Relaxed surfaces of VAsO5 (P1)

Miller indices refer to the conventional cell with roughly a = 6.8 Å, b = 5.4 Å, c = 8.8 Å, alpha = 90.8°, beta = 104.5°, gamma = 52.3°. A slab's termination, or an adsorbate's site, needn't be the most stable one. Unless it was free, the lattice is the bulk crystal's, which may come from another functional.

A (001) slab (8 As, 40 O and 8 V atoms), relaxed in r2SCAN with the first 28 atoms held:
56
Lattice="6.7767 0 0 0.2194 8.514 0 0 0 31.512" pbc="T T F"
As 1.03 2.209 12.635
As 4.528 6.466 12.635
O 6.071 1.913 12.925
O 2.792 6.17 12.925
O 0.942 3.938 13.079
O 4.44 8.195 13.079
V 5.443 0.623 13.972
V 2.164 4.88 13.972
O 3.381 3.932 14.287
O 6.879 8.189 14.287
O 5.049 1.549 15.538
O 1.771 5.806 15.538
O 2.942 0.549 15.696
O 6.44 4.806 15.696
O 4.368 0.323 15.816
O 1.09 4.58 15.816
O 0.832 1.222 17.153
O 4.33 5.479 17.153
As 2.558 0.923 17.477
As 6.056 5.18 17.477
O 5.857 3.476 17.926
O 2.578 7.733 17.926
V 6.667 2.006 18.451
V 3.388 6.263 18.451
O 5.509 0.945 19.258
O 2.23 5.202 19.258
O 1.003 2.347 19.532
O 4.501 6.604 19.532
O 4.77 2.373 7.12
As 6.506 5.642 7.759
O 4.695 5.783 8.099
As 4.301 2.148 8.649
O 2.436 2.377 8.591
O 4.049 0.032 8.739
O 0.202 4.349 8.801
O 6.648 7.096 8.937
V 4.923 7.119 9.234
V 1.518 3.402 9.634
O 2.557 4.362 10.344
O 0.784 2.391 10.883
O 4.466 6.74 10.871
As 5.511 0.677 21.048
As 2.239 5.005 21.061
O 3.78 0.423 21.25
O 0.484 4.716 21.26
O 2.131 6.736 21.426
O 5.425 2.433 21.451
V 6.566 3.466 22.308
V 3.289 7.727 22.389
O 0.968 2.584 22.871
O 4.447 6.779 22.869
O 2.77 0.447 23.825
O 5.782 4.179 23.757
O 2.074 7.988 23.851
O 6.454 3.717 25.128
O 5.874 4.171 26.084

A (001) slab (8 As, 40 O and 8 V atoms), relaxed in r2SCAN with the first 28 atoms held:
56
Lattice="6.7767 0 0 0.2194 8.514 0 0 0 31.512" pbc="T T F"
As 1.03 2.209 12.635
As 4.528 6.466 12.635
O 6.071 1.913 12.925
O 2.792 6.17 12.925
O 0.942 3.938 13.079
O 4.44 8.195 13.079
V 5.443 0.623 13.972
V 2.164 4.88 13.972
O 3.381 3.932 14.287
O 6.879 8.189 14.287
O 5.049 1.549 15.538
O 1.771 5.806 15.538
O 2.942 0.549 15.696
O 6.44 4.806 15.696
O 4.368 0.323 15.816
O 1.09 4.58 15.816
O 0.832 1.222 17.153
O 4.33 5.479 17.153
As 2.558 0.923 17.477
As 6.056 5.18 17.477
O 5.857 3.476 17.926
O 2.578 7.733 17.926
V 6.667 2.006 18.451
V 3.388 6.263 18.451
O 5.509 0.945 19.258
O 2.23 5.202 19.258
O 1.003 2.347 19.532
O 4.501 6.604 19.532
O 2.254 6.948 7.428
O 5.856 2.773 7.977
O 0.37 2.701 8.09
O 1.194 4.628 8.785
As 1.571 6.418 8.796
O 6.594 6.897 8.804
O 3.265 2.493 8.943
O 5.039 0.779 9.612
As 4.891 2.508 9.672
V 1.953 3.36 9.79
V 5.815 7.707 10.14
O 2.802 4.187 10.843
O 0.872 2.398 10.852
O 4.487 6.763 10.861
O 6.918 7.864 11.272
As 2.192 4.719 20.996
As 5.676 0.794 21.06
O 0.435 4.691 21.14
O 4.035 0.253 21.435
O 5.373 2.532 21.378
O 2.384 6.383 21.658
O 5.178 6.176 22.203
V 6.296 3.701 22.334
V 3.76 7.282 22.302
O 0.595 2.898 23.148
O 5.728 5.473 23.356
O 4.98 4.305 23.526
O 3.5 7.593 23.818

A (10-1) slab (6 As, 30 O and 6 V atoms), relaxed in r2SCAN with the first 14 atoms held:
42
Lattice="5.3732 0 0 1.3543 8.833 0 0 0 29.2938" pbc="T T F"
O 1.477 2.015 12.396
As 4.368 5.085 12.846
O 2.525 1.6 13.305
O 4.083 6.764 13.482
O 2.944 4.363 13.65
O 1.97 1.474 14.616
V 2.944 3.043 14.85
O 4.437 2.626 15.121
V 3.949 7.057 15.218
O 2.29 7.48 15.62
O 4.358 5.697 15.928
O 5.145 8.213 15.867
O 2.305 3.65 16.392
As 6.435 7.545 16.898
O 1.58 1.174 7.617
As 5.005 6.359 7.751
O 0.74 2.008 7.856
O 3.292 6.062 8.322
O 5.355 7.909 8.533
O 5.523 5.122 8.982
O 3.36 3.392 9.275
V 3.843 4.868 9.561
V 5.294 8.514 10.207
O 2.338 0.275 10.568
O 5.178 0.878 10.651
O 5.633 7.284 11.142
O 3.596 5.317 11.26
As 1.049 0.314 11.796
O 0.223 0.426 17.437
As 3.165 3.651 17.991
O 3.021 5.454 18.358
O 0.906 0.202 18.633
O 1.789 3.177 18.95
O 5.395 0.673 19.734
O 4.781 7.368 19.721
V 3.373 6.231 19.891
V 1.455 1.956 20.267
O 1.903 7.011 20.525
O 2.77 1.085 20.675
O 3.787 5.098 20.896
As 5.918 8.084 20.864
O 0.847 2.636 21.564

A (11-1) slab (6 As, 30 O and 6 V atoms), relaxed in r2SCAN with the first 15 atoms held:
42
Lattice="5.5099 0 0 1.7099 9.5525 0 0 0 29.5603" pbc="T T F"
O 3.023 5.654 11.984
O 5.775 7.746 13.055
V 3.937 4.332 13.42
O 2.433 3.381 13.537
O 5.333 3.252 13.62
As 6.64 8.752 14.243
O 3.976 5.339 14.629
O 3.486 0.034 14.848
As 1.153 3.541 14.774
O 1.31 1.84 15.397
O 6.594 7.436 15.556
V 2.865 1.234 15.973
O 3.835 2.491 16.029
O 3.195 7.766 16.506
O 1.816 8.13 16.596
O 1.265 3.594 8.198
O 5.491 3.857 8.336
O 2.546 4.624 9.119
O 1.701 1.165 9.281
O 4.34 1.402 9.28
V 5.84 2.327 9.441
As 2.724 5.973 10.141
O 6.603 6.549 10.421
As 3.006 1.15 10.461
O 4.842 8.897 10.548
O 5.944 2.914 10.889
V 6.136 8.016 11.342
O 1.867 8.998 11.378
O 4.441 5.263 11.906
O 2.833 0.577 17.644
O 4.077 5.502 17.797
O 1.201 5.577 17.778
V 2.684 6.569 17.848
O 5.365 3.513 18.811
As 5.412 5.294 18.962
O 2.257 2.893 19.108
As 2.918 1.349 19.192
O 2.733 7.301 19.238
O 4.474 1.132 19.772
V 0.479 2.284 19.927
O 1.628 0.711 20.081
O 5.962 2.955 21.336

A (110) slab (6 As, 30 O and 6 V atoms), relaxed in r2SCAN with the first 14 atoms held:
42
Lattice="5.5099 0 0 -2.5924 8.4465 0 0 0 28.6699" pbc="T T F"
As 2.337 6.235 12.497
O 2.292 4.415 12.878
O 0.894 6.604 13.459
O -1.107 4.173 13.854
O 3.023 4.429 14.129
O -0.177 1.523 14.188
O 2.433 1.677 14.189
V 3.937 2.537 14.61
O -1.283 7.817 14.906
V 0.273 6.994 15.057
As 1.153 1.135 15.313
O 1.242 8.016 15.791
O 3.976 2.72 16.173
O 0.265 5.597 16.169
O 2.272 4.003 7.151
O 3.867 1.871 7.584
As 5.239 0.782 7.71
O 1.752 4.37 8.308
V 3.283 3.246 8.626
O 1.813 7.929 8.651
O 0.57 1.66 9.011
O -1.056 4.236 8.964
O 2.795 2.448 10.141
V 1.136 7.742 10.254
O -0.539 8.281 10.28
As 1.359 1.49 10.605
O 1.455 6.119 10.956
O 4.548 0.262 11.221
O 1.283 3.714 17.596
As 1.111 5.643 17.727
O 2.377 2.119 18.636
O 1.589 3.148 18.828
O -0.278 5.683 18.759
O 3.673 0.003 19.345
O 0.563 0.593 19.594
O 2.693 6.449 20.077
V 2.243 0.682 20.16
V -1.096 5.996 20.339
As 2.322 8.141 20.595
O -0.53 7.457 21.083
O -0.949 4.777 21.323
O 2.529 1.637 21.38
